Relaxed surfaces of HgK3Pd8 (P3m1)

Miller indices refer to the conventional cell with roughly a = 5.5 Å, c = 8.8 Å. A slab's termination, or an adsorbate's site, needn't be the most stable one. Unless it was free, the lattice is the bulk crystal's, which may come from another functional.

A (10-10) slab (3 Hg, 9 K and 24 Pd atoms), relaxed in r2SCAN with the first 12 atoms held:
36
Lattice="5.4649 0 0 0 8.9795 0 0 0 28.1842" pbc="T T F"
K 2.732 5.096 12.516
Pd 0 6.848 12.513
K 2.732 8.427 12.516
Pd 1.366 2.203 13.305
Pd 4.099 2.203 13.305
Pd 0 0.054 14.094
Pd 0 4.553 14.094
Pd 1.369 6.848 14.884
Pd 4.096 6.848 14.884
Hg 2.732 0.493 15.671
Pd 0 2.203 15.671
K 2.732 3.952 15.671
K 0 8.592 7.3
K 0 4.794 7.389
Pd 2.732 6.698 7.834
Pd 1.352 2.163 8.782
Pd 4.113 2.163 8.782
Pd 2.732 4.464 9.293
Pd 2.732 8.946 9.34
Pd 1.34 6.774 10.1
Pd 4.125 6.774 10.1
Hg 0 0.339 10.64
Pd 2.732 2.154 11.042
K 0 3.948 10.954
Pd 2.732 6.834 17.244
K 0 8.377 17.169
K 0 5.072 17.337
Pd 1.368 2.224 18.003
Pd 4.097 2.224 18.003
Pd 2.732 0.044 18.822
Pd 2.732 4.563 18.95
Pd 1.377 6.86 19.627
Pd 4.088 6.86 19.627
Hg 0 0.448 20.042
Pd 2.732 2.196 20.295
K 0 4.046 20.92

A (10-10) slab (6 Hg, 18 K and 48 Pd atoms), relaxed in r2SCAN with the first 30 atoms held:
72
Lattice="8.9795 0 0 0 10.9298 0 0 0 29.7618" pbc="T T F"
Pd 6.848 0 12.513
K 5.096 2.732 12.516
K 8.427 2.732 12.516
Pd 6.848 5.465 12.513
K 5.096 8.197 12.516
K 8.427 8.197 12.516
Pd 2.203 1.366 13.305
Pd 2.203 4.099 13.305
Pd 2.203 6.831 13.305
Pd 2.203 9.564 13.305
Pd 0.054 0 14.094
Pd 4.553 0 14.094
Pd 0.054 5.465 14.094
Pd 4.553 5.465 14.094
Pd 6.848 1.369 14.884
Pd 6.848 4.096 14.884
Pd 6.848 6.834 14.884
Pd 6.848 9.561 14.884
Pd 2.203 0 15.671
Hg 0.493 2.732 15.671
K 3.952 2.732 15.671
Pd 2.203 5.465 15.671
Hg 0.493 8.197 15.671
K 3.952 8.197 15.671
K 5.096 0 17.249
K 8.427 0 17.249
Pd 6.848 2.732 17.245
K 5.096 5.465 17.249
K 8.427 5.465 17.249
Pd 6.848 8.197 17.245
K 5.223 0.127 7.446
K 5.224 5.341 7.446
Pd 6.749 8.202 7.914
Pd 2.224 1.385 8.706
Pd 2.222 4.083 8.707
Pd 2.22 6.844 8.695
Pd 2.222 9.549 8.695
Pd 4.482 8.195 9.296
Pd 4.469 2.736 9.417
Pd 8.968 8.196 9.393
Pd 8.961 2.735 9.454
Hg 0.138 0.007 9.886
Hg 0.149 5.459 9.92
Pd 6.709 1.397 10.077
Pd 6.711 4.069 10.077
Pd 6.72 6.793 10.134
Pd 6.717 9.601 10.136
K 3.862 5.477 10.941
K 3.858 10.918 10.941
Pd 2.209 2.734 11.033
Pd 2.211 8.196 11.008
Pd 2.235 1.365 18.023
Pd 2.25 4.079 17.974
Pd 2.248 6.851 17.974
Pd 2.233 9.567 18.026
Pd 0.045 2.73 18.86
Pd 4.553 2.699 18.94
Pd 0.043 8.2 18.866
Pd 4.55 8.231 18.938
Pd 6.846 1.34 19.625
Pd 6.777 4.051 19.606
Pd 6.771 6.879 19.605
Pd 6.84 9.588 19.621
Hg 0.603 0.005 20.104
Hg 1.067 5.463 20.136
Pd 2.218 2.761 20.329
Pd 2.218 8.167 20.329
K 4.047 0.001 20.828
K 4.261 5.462 21.03
Pd 7.807 5.467 21.558
K 8.443 2.56 22.11
K 8.443 8.375 22.107

A (0001) slab (2 Hg, 6 K and 16 Pd atoms), relaxed in r2SCAN with the first 12 atoms held:
24
Lattice="5.4649 0 0 -2.7325 4.7327 0 0 0 32.9175" pbc="T T F"
Pd 0 0 12.26
Hg 0 3.155 12.699
Pd 1.366 0.788 14.409
Pd 4.099 0.788 14.409
Pd 2.732 3.156 14.409
K 0 3.155 16.158
Pd 0 0 16.76
K 2.732 1.578 17.302
Pd 0 1.581 19.054
Pd -1.363 3.942 19.054
Pd 1.363 3.942 19.054
K 2.732 1.578 20.633
Pd 0 0 8.019
K 2.732 1.578 7.996
Pd 0 1.611 10.127
Pd -1.337 3.927 10.127
Pd 1.337 3.927 10.127
K 2.732 1.578 11.627
Pd 0 0 21.231
Hg 0 3.155 21.792
Pd 1.381 0.797 23.34
Pd 4.084 0.797 23.34
Pd 2.732 3.138 23.34
K 0 3.155 25.254

A (11-20) slab (4 Hg, 12 K and 32 Pd atoms), relaxed in r2SCAN with the first 20 atoms held:
48
Lattice="8.9795 0 0 0 9.4655 0 0 0 26.4959" pbc="T T F"
Pd 0.054 0 11.882
Pd 4.553 0 11.882
Pd 2.203 1.577 11.882
K 5.096 3.155 11.882
K 8.427 3.155 11.882
Hg 0.493 6.31 11.882
K 3.952 6.31 11.882
Pd 6.848 7.884 11.882
Pd 2.203 3.944 13.249
Pd 6.848 5.523 13.245
Pd 2.203 8.677 13.247
Pd 6.848 0.791 13.251
Hg 0.493 1.578 14.614
K 3.952 1.578 14.614
Pd 6.848 3.152 14.614
Pd 0.054 4.733 14.614
Pd 4.553 4.733 14.614
Pd 2.203 6.31 14.614
K 5.096 7.888 14.614
K 8.427 7.888 14.614
Pd 6.724 5.317 7.914
Pd 2.13 3.994 8.032
K 8.625 7.989 8.662
K 3.937 1.594 8.764
K 4.978 7.792 8.82
Pd 6.826 3.076 9.239
Pd 4.48 4.688 9.182
Hg 0.455 1.864 9.297
Pd 8.958 4.768 9.285
Pd 2.176 6.282 9.468
Pd 6.84 0.74 10.506
Pd 6.785 5.571 10.546
Pd 2.208 3.904 10.635
Pd 2.227 8.703 10.561
Pd 2.227 3.97 15.935
Pd 2.208 8.637 15.86
Pd 6.785 0.838 15.95
Pd 6.84 5.473 15.99
Pd 2.176 1.55 17.028
Pd 8.958 0.035 17.211
Hg 0.455 6.597 17.199
Pd 6.826 7.809 17.257
Pd 4.48 9.421 17.314
K 4.978 3.06 17.676
K 3.937 6.327 17.732
K 8.625 3.256 17.834
Pd 2.13 8.727 18.464
Pd 6.724 0.585 18.581

A (10-11) slab (3 Hg, 9 K and 24 Pd atoms), relaxed in r2SCAN with the first 14 atoms held:
36
Lattice="5.4649 0 0 2.7325 10.1504 0 0 0 27.9515" pbc="T T F"
Hg 5.465 5.437 11.798
Pd 5.465 2.382 11.967
Pd 2.732 9.765 12.296
Pd 2.732 6.951 12.595
K 2.732 3.777 12.706
K 5.465 8.498 13.411
Pd 1.369 1.276 14.065
Pd 4.096 1.276 14.065
Pd 5.465 3.578 14.384
Pd 4.099 5.847 14.689
Pd 6.831 5.847 14.689
K 2.732 8.774 15.34
Hg 2.732 3.231 15.985
Pd 2.732 0.175 16.154
Pd 2.733 4.36 7.906
K 5.465 6.073 8.078
K 5.465 0.511 8.44
Pd 2.732 1.796 8.451
Pd 5.465 9.282 8.711
Pd 1.315 3.536 9.957
Pd 4.15 3.536 9.957
Pd 2.733 5.783 10.193
Pd 4.095 8.03 10.568
Pd 6.834 8.03 10.568
K 2.732 0.832 11.242
Pd 5.465 7.527 16.566
K 5.465 1.498 16.724
Pd 5.465 4.804 16.756
K 2.732 6.268 17.711
Pd 4.1 9.16 18.278
Pd 6.829 9.16 18.278
Pd 1.363 3.488 18.628
Pd 4.102 3.488 18.628
Pd 2.732 1.238 18.815
Hg 5.465 1.121 19.674
K 5.465 6.527 19.964
